Relaxed point defects in TlCl (Pnma)

Each is one defect in a periodic cell, named by the atoms that it adds and removes. Nearby atoms may have rearranged, and its site needn't be the most stable one. Unless it was free, the lattice is the bulk crystal's, which may come from another functional.

One Cl vacancy (Cl23Tl24, charge +1), relaxed in r2SCAN+rVV10:
47
Lattice="-8.041 0 6.2031 -8.041 0 -6.2031 0 -14.2097 0" pbc="T T T"
Tl -8.484 -5.922 -4.382
Tl -8.528 -10.598 -4.328
Tl -8.522 -1.248 -4.336
Cl -10.512 -8.35 -4.053
Cl -10.508 -3.49 -4.05
Cl -10.548 -13.028 -3.988
Cl -5.526 -10.683 -2.193
Cl -5.505 -5.921 -2.16
Cl -5.523 -1.166 -2.194
Tl -7.623 -13.032 -1.803
Tl -7.552 -8.256 -1.847
Tl -7.553 -3.592 -1.85
Tl -11.632 -8.259 -1.298
Tl -11.631 -3.592 -1.296
Tl -11.601 -13.026 -1.238
Tl -3.558 -13.031 -1.231
Tl -3.565 -8.311 -1.212
Tl -3.559 -3.531 -1.21
Cl -1.497 -10.674 -0.91
Cl -9.561 -10.637 -0.943
Cl -9.559 -5.924 -0.944
Cl -1.526 -5.923 -0.942
Cl -9.565 -1.21 -0.945
Cl -1.492 -1.174 -0.915
Cl -14.552 -8.295 0.943
Cl -6.503 -8.256 0.928
Cl -14.553 -3.553 0.935
Cl -6.505 -3.592 0.929
Cl -6.593 -13.03 0.981
Tl -12.524 -5.921 1.25
Tl -4.464 -5.922 1.245
Tl -4.494 -10.694 1.274
Tl -12.437 -10.574 1.286
Tl -12.429 -1.277 1.284
Tl -4.494 -1.156 1.282
Tl -8.482 -10.541 1.803
Tl -8.481 -1.302 1.801
Tl -8.486 -5.926 1.853
Cl -10.485 -13.026 2.212
Cl -10.6 -8.32 2.165
Cl -10.594 -3.528 2.169
Cl -5.543 -5.924 4.01
Tl -7.676 -13.023 4.112
Cl -5.555 -10.7 4.059
Cl -5.558 -1.147 4.065
Tl -7.591 -8.303 4.382
Tl -7.592 -3.547 4.374

One Cl vacancy (Cl23Tl24, charge -1), relaxed in r2SCAN+rVV10:
47
Lattice="-8.041 0 6.2031 -8.041 0 -6.2031 0 -14.2097 0" pbc="T T T"
Tl -8.326 -10.804 -4.487
Tl -8.321 -1.042 -4.491
Tl -8.489 -5.926 -4.309
Cl -10.463 -13.029 -4.09
Cl -10.578 -8.285 -4.007
Cl -10.577 -3.565 -4.005
Cl -5.489 -10.635 -2.183
Cl -5.58 -5.919 -2.192
Cl -5.487 -1.212 -2.178
Tl -7.489 -13.03 -1.918
Tl -7.649 -8.401 -1.84
Tl -7.648 -3.444 -1.842
Tl -11.563 -13.027 -1.342
Tl -3.545 -13.026 -1.257
Tl -3.599 -8.267 -1.322
Tl -3.6 -3.577 -1.319
Tl -11.569 -8.361 -1.157
Tl -11.569 -3.488 -1.155
Cl -9.53 -10.784 -0.909
Cl -1.516 -10.654 -0.938
Cl -9.526 -5.923 -0.931
Cl -1.544 -5.92 -0.904
Cl -1.516 -1.193 -0.941
Cl -9.533 -1.063 -0.91
Cl -6.532 -13.028 0.866
Cl -6.521 -8.369 0.932
Cl -14.592 -8.275 0.897
Cl -14.593 -3.575 0.892
Cl -6.52 -3.479 0.93
Tl -12.811 -10.897 1.107
Tl -12.803 -0.956 1.118
Tl -12.508 -5.922 1.249
Tl -4.423 -10.63 1.253
Tl -4.468 -5.926 1.296
Tl -4.425 -1.215 1.254
Tl -8.482 -5.925 1.8
Tl -8.487 -10.849 2.045
Tl -8.488 -0.994 2.045
Cl -10.719 -13.028 2.1
Cl -10.52 -8.267 2.156
Cl -10.521 -3.582 2.159
Cl -5.547 -10.587 4.006
Cl -5.547 -1.261 4.01
Cl -5.495 -5.921 4.091
Tl -7.609 -8.238 4.302
Tl -7.608 -3.608 4.297
Tl -7.396 -13.028 4.896

One Cl vacancy (Cl23Tl24, charge +2, atomic moments summing to 0.8 μB), relaxed in r2SCAN+rVV10:
47
Lattice="-8.041 0 6.2031 -8.041 0 -6.2031 0 -14.2097 0" pbc="T T T"
Tl -8.513 -5.922 -4.378
Tl -8.545 -10.62 -4.342
Tl -8.543 -1.227 -4.348
Cl -10.513 -8.365 -4.089
Cl -10.509 -3.48 -4.087
Cl -10.592 -13.029 -4.041
Cl -5.501 -10.696 -2.106
Cl -5.512 -5.921 -2.099
Cl -5.501 -1.153 -2.102
Tl -7.594 -13.03 -1.767
Tl -7.505 -8.264 -1.824
Tl -7.504 -3.584 -1.828
Tl -11.543 -13.026 -1.269
Tl -3.495 -13.028 -1.278
Tl -11.59 -8.244 -1.328
Tl -11.589 -3.604 -1.324
Tl -3.521 -8.292 -1.228
Tl -3.522 -3.553 -1.222
Cl -1.507 -10.656 -0.981
Cl -9.568 -10.615 -1.008
Cl -9.536 -5.923 -1.019
Cl -1.476 -5.923 -1.02
Cl -9.57 -1.23 -1.009
Cl -1.508 -1.194 -0.985
Cl -6.616 -13.027 1.003
Cl -14.583 -8.306 0.988
Cl -6.525 -8.252 0.957
Cl -6.526 -3.598 0.953
Cl -14.583 -3.542 0.982
Tl -4.531 -10.686 1.284
Tl -12.459 -10.575 1.3
Tl -12.548 -5.923 1.258
Tl -4.489 -5.922 1.258
Tl -12.461 -1.27 1.305
Tl -4.535 -1.165 1.29
Tl -8.511 -10.528 1.787
Tl -8.511 -1.319 1.782
Tl -8.502 -5.924 1.851
Cl -10.622 -8.313 2.135
Cl -10.623 -3.536 2.139
Cl -10.509 -13.027 2.173
Tl -7.657 -13.027 4.079
Cl -5.581 -5.924 4.072
Cl -5.555 -10.729 4.155
Cl -5.557 -1.116 4.162
Tl -7.538 -8.323 4.422
Tl -7.538 -3.526 4.418

One Tl vacancy (Cl24Tl23, charge -1), relaxed in r2SCAN+rVV10:
47
Lattice="-8.041 0 6.2031 -8.041 0 -6.2031 0 -14.2097 0" pbc="T T T"
Tl -8.477 -5.921 -4.336
Tl -8.439 -10.794 -4.216
Tl -8.438 -1.045 -4.225
Cl -10.568 -13.023 -4.048
Cl -10.543 -8.275 -4.012
Cl -10.542 -3.565 -4.007
Cl -5.499 -10.568 -2.229
Cl -5.498 -5.917 -2.178
Cl -5.497 -1.27 -2.226
Tl -7.588 -8.294 -1.875
Tl -7.588 -3.536 -1.878
Tl -3.781 -13.023 -1.331
Tl -11.639 -8.255 -1.266
Tl -11.638 -3.581 -1.259
Tl -11.486 -13.024 -1.237
Tl -3.545 -8.322 -1.231
Tl -3.545 -3.518 -1.224
Cl -9.584 -10.588 -0.974
Cl -9.586 -1.25 -0.974
Cl -1.522 -10.701 -0.877
Cl -9.545 -5.916 -0.913
Cl -1.458 -5.918 -0.905
Cl -1.523 -1.138 -0.883
Cl -14.549 -13.024 0.919
Cl -14.592 -8.289 0.917
Cl -6.527 -8.284 0.908
Cl -14.593 -3.552 0.917
Cl -6.531 -3.555 0.906
Cl -6.474 -13.026 1.017
Tl -12.51 -10.627 1.216
Tl -4.449 -5.918 1.23
Tl -12.504 -1.209 1.224
Tl -4.468 -10.684 1.25
Tl -12.504 -5.92 1.261
Tl -4.47 -1.154 1.256
Tl -8.467 -10.704 1.744
Tl -8.467 -1.136 1.746
Tl -8.462 -5.921 1.868
Cl -10.567 -13.021 2.156
Cl -10.549 -8.277 2.186
Cl -10.552 -3.568 2.192
Cl -5.515 -10.648 4.035
Cl -5.593 -5.917 3.974
Cl -5.516 -1.193 4.042
Tl -7.6 -13.024 4.339
Tl -7.644 -8.355 4.349
Tl -7.643 -3.486 4.345

One interstitial Cl atom (Cl25Tl24, charge +1), loosely relaxed in r2SCAN+rVV10:
49
Lattice="-8.041 0 6.2031 -8.041 0 -6.2031 0 -14.2097 0" pbc="T T T"
Tl -8.428 -10.814 -4.464
Tl -8.428 -1.033 -4.473
Tl -8.456 -5.924 -4.284
Cl -10.485 -8.326 -4.098
Cl -10.483 -3.519 -4.095
Cl -7.28 -13.032 -2.559
Cl -5.29 -10.361 -2.347
Cl -5.506 -5.918 -2.267
Cl -5.284 -1.487 -2.34
Tl -7.474 -8.318 -2.001
Tl -7.476 -3.522 -2.004
Tl -12.01 -13.031 -1.597
Tl -3.831 -13.027 -1.562
Tl -11.584 -8.204 -1.4
Tl -3.441 -8.219 -1.361
Tl -11.584 -3.642 -1.399
Tl -3.439 -3.629 -1.355
Cl -1.556 -10.717 -1.141
Cl -1.557 -1.129 -1.146
Cl -9.536 -10.694 -0.981
Cl -9.54 -5.92 -1.034
Cl -9.54 -1.152 -0.979
Cl -1.323 -5.923 -0.891
Tl -8.612 -13.028 -0.478
Cl -14.435 -13.024 0.574
Cl -6.446 -8.228 0.793
Cl -6.446 -3.617 0.789
Cl -14.525 -8.276 0.877
Cl -14.527 -3.574 0.875
Cl -6.512 -13.027 0.972
Tl -12.476 -10.545 1.086
Tl -4.344 -10.531 1.052
Tl -4.356 -5.926 1.099
Tl -12.476 -1.301 1.089
Tl -4.346 -1.314 1.059
Tl -12.468 -5.923 1.168
Cl -10.195 -13.025 1.646
Tl -8.386 -5.92 1.703
Cl -2.621 -13.027 1.886
Tl -8.35 -10.304 2.025
Cl -10.499 -8.226 2.037
Cl -10.501 -3.619 2.042
Tl -8.348 -1.538 2.025
Cl -5.536 -10.586 3.824
Cl -5.542 -1.26 3.829
Cl -5.438 -5.922 3.919
Tl -7.741 -13.025 4.205
Tl -7.538 -8.152 4.419
Tl -7.538 -3.695 4.416

One interstitial Cl atom (Cl25Tl24, charge -1), loosely relaxed in r2SCAN+rVV10:
49
Lattice="-8.041 0 6.2031 -8.041 0 -6.2031 0 -14.2097 0" pbc="T T T"
Tl -8.779 -10.66 -4.295
Tl -8.549 -5.735 -4.259
Tl -8.544 -1.37 -4.258
Cl -10.585 -13.168 -4.085
Cl -10.58 -8.156 -4.083
Cl -10.825 -3.549 -4.02
Cl -5.731 -10.658 -2.309
Cl -5.552 -5.793 -2.144
Cl -5.553 -1.315 -2.145
Tl -7.647 -13.086 -1.929
Tl -7.646 -8.23 -1.929
Tl -7.654 -3.556 -1.741
Tl -3.599 -13.162 -1.342
Tl -11.685 -12.94 -1.301
Tl -11.69 -8.381 -1.3
Tl -3.6 -8.161 -1.348
Cl -1.826 -10.663 -1.159
Tl -11.638 -3.555 -1.241
Tl -3.561 -3.554 -1.17
Cl -9.499 -10.66 -0.87
Cl -1.49 -5.926 -0.888
Cl -1.486 -1.179 -0.889
Cl -9.575 -5.929 -0.841
Cl -9.573 -1.181 -0.839
Cl -14.744 -10.651 -0.062
Cl -6.578 -12.976 0.844
Tl -4.513 -10.659 0.784
Cl -6.576 -8.34 0.843
Cl -14.565 -3.553 0.911
Cl -6.551 -3.557 0.96
Cl -14.545 -13.621 1.094
Cl -14.551 -7.682 1.089
Tl -4.53 -5.959 1.219
Tl -4.537 -1.153 1.222
Tl -12.377 -5.78 1.276
Tl -12.379 -1.327 1.274
Tl -12.276 -10.666 1.404
Tl -8.402 -5.993 1.918
Tl -8.396 -1.116 1.917
Tl -8.392 -10.657 1.954
Cl -10.489 -13.14 2.174
Cl -10.495 -8.188 2.169
Cl -10.342 -3.548 2.349
Cl -5.112 -10.665 3.452
Cl -5.483 -5.921 4.014
Cl -5.486 -1.186 4.017
Tl -7.574 -3.555 4.335
Tl -7.52 -12.953 4.575
Tl -7.523 -8.354 4.57

One interstitial Tl atom (Cl24Tl25, charge +3), loosely relaxed in r2SCAN+rVV10:
49
Lattice="-8.041 0 6.2031 -8.041 0 -6.2031 0 -14.2097 0" pbc="T T T"
Tl -8.522 -5.884 -4.392
Tl -8.524 -1.223 -4.393
Cl -10.457 -3.553 -4.082
Cl -10.611 -12.826 -4.007
Cl -10.611 -8.493 -4.007
Tl -8.979 -10.659 -3.552
Cl -5.512 -5.942 -2.181
Cl -5.511 -1.166 -2.18
Cl -5.474 -10.659 -2.13
Tl -7.478 -13.169 -1.851
Tl -7.537 -3.555 -1.922
Tl -7.477 -8.147 -1.848
Tl -3.55 -13.167 -1.257
Tl -3.551 -8.15 -1.255
Tl -11.562 -3.554 -1.316
Tl -11.658 -13.163 -1.158
Tl -11.66 -8.154 -1.158
Tl -3.547 -3.555 -1.22
Cl -9.639 -10.659 -0.957
Cl -1.468 -10.659 -1.035
Cl -9.542 -5.942 -1.039
Cl -1.5 -5.883 -0.953
Cl -9.542 -1.166 -1.04
Cl -1.501 -1.225 -0.953
Tl -15.369 -10.659 0.29
Cl -6.371 -3.554 0.848
Cl -6.543 -13.108 0.922
Cl -14.494 -12.974 0.882
Cl -14.494 -8.344 0.882
Cl -6.543 -8.21 0.923
Cl -14.59 -3.554 0.945
Tl -4.66 -10.66 1.045
Tl -4.421 -5.899 1.278
Tl -12.492 -5.809 1.286
Tl -12.492 -1.299 1.286
Tl -4.42 -1.208 1.278
Tl -12.054 -10.658 1.528
Tl -8.479 -5.704 1.644
Tl -8.478 -1.404 1.644
Tl -8.336 -10.659 1.847
Cl -10.631 -3.553 2.115
Cl -10.43 -13.109 2.187
Cl -10.43 -8.209 2.188
Tl -7.655 -13.418 4.03
Tl -7.655 -7.9 4.03
Cl -5.483 -5.873 4.021
Cl -5.484 -1.235 4.021
Cl -5.815 -10.66 4.345
Tl -7.573 -3.554 4.336

One interstitial Tl atom (Cl24Tl25, charge +1), relaxed in r2SCAN+rVV10:
49
Lattice="-8.041 0 6.2031 -8.041 0 -6.2031 0 -14.2097 0" pbc="T T T"
Cl -10.183 -13.009 -4.288
Tl -8.416 -10.552 -4.319
Tl -8.4 -1.242 -4.325
Tl -8.437 -5.894 -4.245
Cl -10.529 -8.264 -3.969
Cl -10.52 -3.526 -3.943
Cl -5.508 -5.898 -2.173
Cl -5.503 -10.598 -2.087
Cl -5.505 -1.191 -2.072
Tl -7.551 -13.002 -1.995
Tl -7.59 -8.254 -1.808
Tl -7.583 -3.54 -1.805
Tl -3.545 -8.139 -1.306
Tl -3.551 -3.639 -1.299
Tl -11.545 -8.24 -1.18
Tl -3.669 -13.002 -1.058
Tl -11.535 -3.563 -1.148
Cl -9.483 -10.661 -0.861
Cl -1.529 -10.579 -0.873
Cl -9.467 -5.9 -0.853
Cl -1.523 -1.223 -0.868
Cl -1.563 -5.879 -0.786
Cl -9.465 -1.153 -0.841
Tl -11.162 -13.02 -0.398
Cl -6.634 -13 0.818
Cl -14.41 -12.999 1.003
Cl -14.527 -8.186 0.977
Cl -6.523 -8.195 0.955
Cl -14.521 -3.611 0.981
Cl -6.515 -3.585 0.965
Tl -4.442 -10.285 1.141
Tl -4.415 -1.5 1.177
Tl -12.452 -5.904 1.254
Tl -4.411 -5.89 1.323
Tl -12.56 -10.462 1.375
Tl -12.554 -1.331 1.394
Tl -8.454 -5.892 1.901
Tl -8.396 -10.587 1.964
Tl -8.381 -1.199 1.978
Cl -10.512 -8.256 2.219
Cl -10.506 -3.536 2.231
Cl -10.444 -13.002 2.413
Tl -4.811 -12.982 3.114
Cl -5.598 -10.303 4.1
Cl -5.456 -5.898 4.095
Cl -5.563 -1.467 4.124
Tl -7.639 -8.136 4.424
Tl -7.615 -3.643 4.42
Tl -7.833 -12.995 4.657

One interstitial Tl atom (Cl24Tl25, charge +2, atomic moments summing to 0.8 μB), loosely relaxed in r2SCAN+rVV10:
49
Lattice="-8.041 0 6.2031 -8.041 0 -6.2031 0 -14.2097 0" pbc="T T T"
Tl -8.51 -5.906 -4.371
Tl -8.51 -1.202 -4.371
Cl -10.511 -3.553 -4.07
Cl -10.609 -12.931 -4.015
Cl -10.609 -8.388 -4.015
Tl -8.969 -10.659 -3.528
Cl -5.517 -5.918 -2.189
Cl -5.517 -1.19 -2.19
Cl -5.557 -10.659 -2.112
Tl -7.564 -3.555 -1.94
Tl -7.492 -13.174 -1.82
Tl -7.492 -8.143 -1.819
Tl -11.571 -3.555 -1.299
Tl -11.67 -13.13 -1.178
Tl -3.561 -13.12 -1.248
Tl -11.67 -8.186 -1.178
Tl -3.561 -8.197 -1.248
Tl -3.558 -3.555 -1.219
Cl -1.6 -10.659 -1.129
Cl -9.535 -5.925 -1
Cl -9.536 -1.183 -1
Cl -1.501 -5.894 -0.938
Cl -1.501 -1.214 -0.939
Cl -9.673 -10.659 -0.826
Tl -15.28 -10.658 0.142
Cl -6.441 -3.554 0.834
Cl -14.458 -13.171 0.865
Cl -6.531 -13.089 0.93
Cl -6.531 -8.229 0.931
Cl -14.458 -8.147 0.865
Cl -14.583 -3.553 0.932
Tl -4.577 -10.658 1.108
Tl -4.431 -5.905 1.241
Tl -4.431 -1.204 1.241
Tl -12.455 -5.809 1.279
Tl -12.455 -1.3 1.279
Tl -12.137 -10.658 1.529
Tl -8.466 -5.752 1.677
Tl -8.466 -1.356 1.677
Tl -8.362 -10.658 1.902
Cl -10.466 -13.112 2.186
Cl -10.467 -8.206 2.187
Cl -10.538 -3.554 2.18
Cl -5.488 -5.851 3.99
Cl -5.487 -1.256 3.99
Tl -7.628 -13.387 4.087
Cl -5.645 -10.66 4.079
Tl -7.628 -7.931 4.086
Tl -7.595 -3.555 4.341

Cl in place of one Tl atom (Cl25Tl23, charge -2), loosely relaxed in r2SCAN+rVV10:
48
Lattice="-8.041 0 6.2031 -8.041 0 -6.2031 0 -14.2097 0" pbc="T T T"
Tl -8.485 -5.924 -4.359
Cl -10.576 -8.214 -3.987
Cl -10.575 -3.624 -3.986
Tl -8.325 -10.963 -3.884
Tl -8.327 -0.871 -3.885
Cl -5.448 -10.481 -2.27
Cl -5.453 -1.364 -2.267
Cl -5.437 -5.917 -2.139
Tl -7.597 -8.216 -1.914
Tl -7.598 -3.626 -1.91
Cl -8.054 -13.028 -1.795
Tl -3.836 -13.027 -1.382
Tl -10.949 -13.023 -1.26
Tl -11.768 -8.079 -1.304
Tl -11.767 -3.762 -1.298
Tl -3.525 -8.402 -1.169
Tl -3.521 -3.438 -1.166
Cl -1.559 -10.766 -0.963
Cl -1.563 -1.075 -0.965
Cl -9.513 -5.918 -0.888
Cl -1.49 -5.918 -0.888
Cl -9.715 -10.19 -0.824
Cl -9.717 -1.649 -0.833
Cl -6.573 -8.274 0.892
Cl -14.556 -8.226 0.923
Cl -14.558 -3.614 0.923
Cl -6.575 -3.57 0.89
Cl -14.469 -13.026 0.977
Tl -12.488 -10.602 1.118
Tl -4.459 -5.923 1.126
Tl -12.483 -1.236 1.124
Cl -6.358 -13.027 1.283
Tl -4.456 -10.678 1.298
Tl -12.44 -5.924 1.348
Tl -4.46 -1.164 1.301
Tl -8.454 -10.682 1.804
Tl -8.456 -1.155 1.797
Cl -2.579 -13.027 1.928
Tl -8.455 -5.921 1.927
Cl -10.52 -13.023 2.089
Cl -10.564 -8.287 2.262
Cl -10.566 -3.555 2.263
Cl -5.746 -5.918 3.838
Cl -5.484 -10.572 4.08
Cl -5.484 -1.268 4.084
Tl -7.524 -13.023 4.408
Tl -7.704 -8.402 4.437
Tl -7.704 -3.438 4.43

Tl in place of one Cl atom (Cl23Tl25, charge +2), relaxed in r2SCAN+rVV10:
48
Lattice="-8.041 0 6.2031 -8.041 0 -6.2031 0 -14.2097 0" pbc="T T T"
Tl -8.564 -10.577 -4.362
Tl -8.523 -5.923 -4.384
Tl -8.561 -1.269 -4.364
Tl -5.725 -13.032 -4.261
Cl -10.554 -8.352 -4.145
Cl -10.549 -3.493 -4.141
Cl -10.527 -13.029 -3.928
Cl -5.51 -10.824 -2.287
Cl -5.512 -1.024 -2.285
Cl -5.563 -5.924 -2.168
Tl -7.545 -8.298 -1.866
Tl -7.545 -3.549 -1.873
Tl -7.885 -13.031 -1.606
Tl -11.62 -8.111 -1.461
Tl -11.615 -3.739 -1.462
Tl -11.696 -13.032 -1.258
Tl -3.586 -8.337 -1.25
Tl -3.586 -3.51 -1.241
Tl -3.481 -13.03 -1.045
Cl -9.51 -5.924 -1.024
Cl -1.596 -5.924 -0.956
Cl -1.505 -10.665 -0.921
Cl -9.635 -10.611 -0.908
Cl -9.636 -1.238 -0.911
Cl -1.504 -1.185 -0.924
Cl -6.523 -8.357 0.91
Cl -14.596 -8.267 0.939
Cl -14.598 -3.587 0.935
Cl -6.525 -3.494 0.907
Cl -6.676 -13.029 1.051
Tl -12.314 -10.22 1.057
Tl -4.529 -5.925 1.125
Tl -12.314 -1.626 1.06
Tl -4.545 -10.7 1.301
Tl -12.557 -5.925 1.256
Tl -4.544 -1.152 1.304
Tl -8.414 -5.929 1.787
Tl -8.541 -10.539 1.872
Tl -8.538 -1.307 1.869
Cl -10.757 -13.03 2.224
Cl -10.541 -8.191 2.168
Cl -10.537 -3.659 2.172
Cl -5.569 -5.922 3.928
Tl -7.651 -13.029 4.145
Cl -5.592 -10.678 4.089
Cl -5.592 -1.173 4.095
Tl -7.634 -8.258 4.381
Tl -7.633 -3.59 4.377

Tl in place of one Cl atom (Cl23Tl25, charge +4), relaxed in r2SCAN+rVV10:
48
Lattice="-8.041 0 6.2031 -8.041 0 -6.2031 0 -14.2097 0" pbc="T T T"
Tl -6.129 -13.029 -4.486
Tl -8.589 -10.438 -4.383
Tl -8.587 -1.41 -4.388
Tl -8.635 -5.924 -4.308
Cl -10.648 -8.373 -4.172
Cl -10.647 -3.474 -4.169
Cl -10.508 -13.027 -3.883
Cl -5.466 -10.882 -2.321
Cl -5.467 -0.97 -2.319
Cl -5.692 -5.926 -2.107
Cl -13.2 -11.224 -1.785
Tl -7.525 -8.307 -1.807
Tl -7.528 -3.545 -1.813
Cl -13.201 -0.623 -1.777
Tl -7.554 -13.031 -1.475
Tl -11.32 -13.029 -1.405
Tl -11.586 -8.116 -1.441
Tl -11.585 -3.733 -1.439
Tl -3.381 -13.031 -1.319
Tl -3.565 -8.262 -1.279
Tl -3.567 -3.588 -1.275
Cl -9.769 -10.897 -1.034
Cl -1.488 -10.624 -0.978
Cl -9.538 -5.922 -1.025
Cl -1.502 -5.923 -0.98
Cl -1.491 -1.225 -0.983
Cl -9.769 -0.953 -1.036
Cl -6.521 -8.55 0.973
Cl -14.715 -8.178 0.973
Cl -14.717 -3.668 0.97
Cl -6.521 -3.299 0.967
Cl -6.666 -13.028 1.236
Tl -4.502 -10.731 1.175
Tl -12.386 -10.021 1.212
Tl -4.592 -5.923 1.164
Tl -12.385 -1.831 1.216
Tl -4.502 -1.118 1.18
Cl -11.199 -13.029 1.333
Tl -12.573 -5.922 1.298
Tl -8.307 -5.926 1.687
Tl -8.656 -10.556 1.871
Tl -8.656 -1.294 1.864
Cl -10.387 -8.076 2.19
Cl -10.383 -3.777 2.197
Cl -5.507 -5.924 4.005
Tl -7.601 -13.03 4.253
Tl -7.611 -8.188 4.371
Tl -7.611 -3.665 4.367

Tl in place of one Cl atom (Cl23Tl25, charge -2, atomic moments summing to 0.8 μB), loosely relaxed in r2SCAN+rVV10:
48
Lattice="-8.041 0 6.2031 -8.041 0 -6.2031 0 -14.2097 0" pbc="T T T"
Tl -8.274 -10.645 -4.381
Tl -8.271 -1.207 -4.384
Tl -8.521 -5.925 -4.245
Cl -10.512 -13.031 -4.094
Cl -10.687 -8.151 -4.039
Cl -10.69 -3.695 -4.034
Cl -5.518 -10.539 -2.153
Cl -5.573 -5.923 -2.191
Cl -5.519 -1.311 -2.15
Tl -7.669 -13.032 -1.864
Tl -7.695 -8.382 -1.869
Tl -7.695 -3.468 -1.874
Tl -11.669 -13.03 -1.264
Tl -3.623 -13.03 -1.348
Tl -11.644 -8.294 -1.206
Tl -3.606 -8.253 -1.22
Tl -11.644 -3.553 -1.199
Tl -3.603 -3.594 -1.217
Cl -1.602 -10.606 -0.954
Cl -1.601 -1.243 -0.955
Cl -9.564 -10.671 -0.879
Cl -9.601 -5.922 -0.891
Cl -9.565 -1.181 -0.883
Cl -1.464 -5.923 -0.847
Cl -6.455 -13.028 0.906
Cl -6.558 -8.434 0.918
Cl -14.598 -8.188 0.893
Cl -14.595 -3.661 0.889
Cl -6.565 -3.414 0.919
Tl -14.435 -13.031 1.055
Tl -12.61 -10.56 1.129
Tl -12.606 -1.285 1.137
Tl -4.351 -10.669 1.238
Tl -4.575 -5.924 1.231
Tl -4.354 -1.18 1.237
Tl -12.442 -5.927 1.31
Tl -8.361 -5.929 1.76
Tl -8.525 -10.817 1.964
Tl -8.531 -1.031 1.96
Cl -10.657 -13.025 2.081
Cl -10.43 -8.129 2.299
Cl -10.429 -3.725 2.302
Cl -5.491 -10.587 3.941
Cl -5.49 -1.262 3.944
Cl -5.548 -5.924 4.026
Tl -7.641 -8.279 4.299
Tl -7.639 -3.57 4.293
Tl -7.596 -13.029 4.534

Tl in place of one Cl atom (Cl23Tl25, charge -4), loosely relaxed in r2SCAN+rVV10:
48
Lattice="-8.041 0 6.2031 -8.041 0 -6.2031 0 -14.2097 0" pbc="T T T"
Tl -6.351 -13.031 -4.604
Tl -8.378 -10.691 -4.368
Tl -8.383 -1.155 -4.375
Tl -8.484 -5.926 -4.27
Cl -10.596 -13.025 -4.181
Cl -10.709 -8.051 -3.991
Cl -10.712 -3.806 -3.987
Cl -5.488 -10.183 -2.177
Cl -5.544 -5.921 -2.244
Cl -5.49 -1.665 -2.176
Tl -4.22 -13.031 -2.058
Tl -7.765 -8.312 -1.913
Tl -7.768 -3.535 -1.912
Tl -8.152 -13.032 -1.722
Tl -3.525 -8.138 -1.189
Tl -3.526 -3.711 -1.191
Tl -11.577 -13.032 -1.145
Tl -11.696 -8.316 -1.135
Tl -11.698 -3.535 -1.132
Cl -1.594 -10.566 -1.012
Cl -1.597 -1.281 -1.019
Cl -1.258 -5.921 -0.896
Cl -9.56 -10.395 -0.813
Cl -9.64 -5.923 -0.846
Cl -9.562 -1.455 -0.816
Cl -6.33 -13.027 0.725
Cl -14.686 -8.21 0.808
Cl -14.688 -3.64 0.805
Cl -6.566 -8.408 0.89
Cl -6.567 -3.44 0.889
Tl -4.203 -10.7 1.062
Tl -12.622 -10.578 1.106
Tl -12.622 -1.273 1.107
Tl -4.203 -1.149 1.064
Tl -4.618 -5.928 1.224
Tl -12.475 -5.927 1.255
Cl -10.351 -13.028 1.77
Tl -8.381 -5.928 1.752
Tl -8.227 -11.074 2.241
Tl -8.225 -0.772 2.239
Cl -10.457 -8.077 2.307
Cl -10.459 -3.777 2.306
Cl -5.338 -10.596 3.884
Cl -5.339 -1.253 3.884
Cl -5.614 -5.922 3.979
Tl -7.607 -8.32 4.199
Tl -7.609 -3.526 4.193
Tl -7.393 -13.028 5.002

Tl in place of one Cl atom (Cl23Tl25, charge +3, atomic moments summing to 0.8 μB), relaxed in r2SCAN+rVV10:
48
Lattice="-8.041 0 6.2031 -8.041 0 -6.2031 0 -14.2097 0" pbc="T T T"
Tl -8.571 -10.591 -4.353
Tl -8.548 -5.923 -4.387
Tl -8.57 -1.258 -4.357
Tl -5.721 -13.03 -4.267
Cl -10.559 -8.362 -4.167
Cl -10.559 -3.484 -4.164
Cl -10.564 -13.03 -3.962
Cl -5.483 -10.867 -2.238
Cl -5.486 -0.984 -2.236
Cl -5.58 -5.924 -2.118
Tl -7.53 -8.294 -1.831
Tl -7.529 -3.556 -1.836
Tl -7.868 -13.029 -1.575
Tl -11.594 -8.117 -1.49
Tl -11.594 -3.737 -1.488
Tl -11.672 -13.029 -1.324
Tl -3.561 -8.322 -1.257
Tl -3.56 -3.526 -1.251
Tl -3.384 -13.029 -1.092
Cl -9.535 -5.923 -1.071
Cl -9.7 -10.612 -0.976
Cl -1.472 -10.624 -0.985
Cl -1.505 -5.924 -1.042
Cl -9.704 -1.238 -0.976
Cl -1.476 -1.225 -0.986
Cl -6.539 -3.491 0.946
Cl -6.539 -8.356 0.952
Cl -14.63 -8.279 0.968
Cl -14.632 -3.57 0.966
Cl -6.684 -13.027 1.086
Tl -12.331 -10.209 1.076
Tl -4.561 -5.926 1.141
Tl -12.33 -1.644 1.08
Tl -4.566 -10.7 1.281
Tl -12.567 -5.923 1.269
Tl -4.566 -1.15 1.286
Tl -8.578 -10.539 1.841
Tl -8.43 -5.926 1.792
Tl -8.579 -1.307 1.84
Cl -10.755 -13.029 2.18
Cl -10.537 -8.175 2.161
Cl -10.536 -3.674 2.164
Cl -5.613 -5.923 4.011
Tl -7.623 -13.031 4.149
Cl -5.588 -10.69 4.159
Cl -5.587 -1.162 4.164
Tl -7.577 -8.285 4.421
Tl -7.58 -3.564 4.417
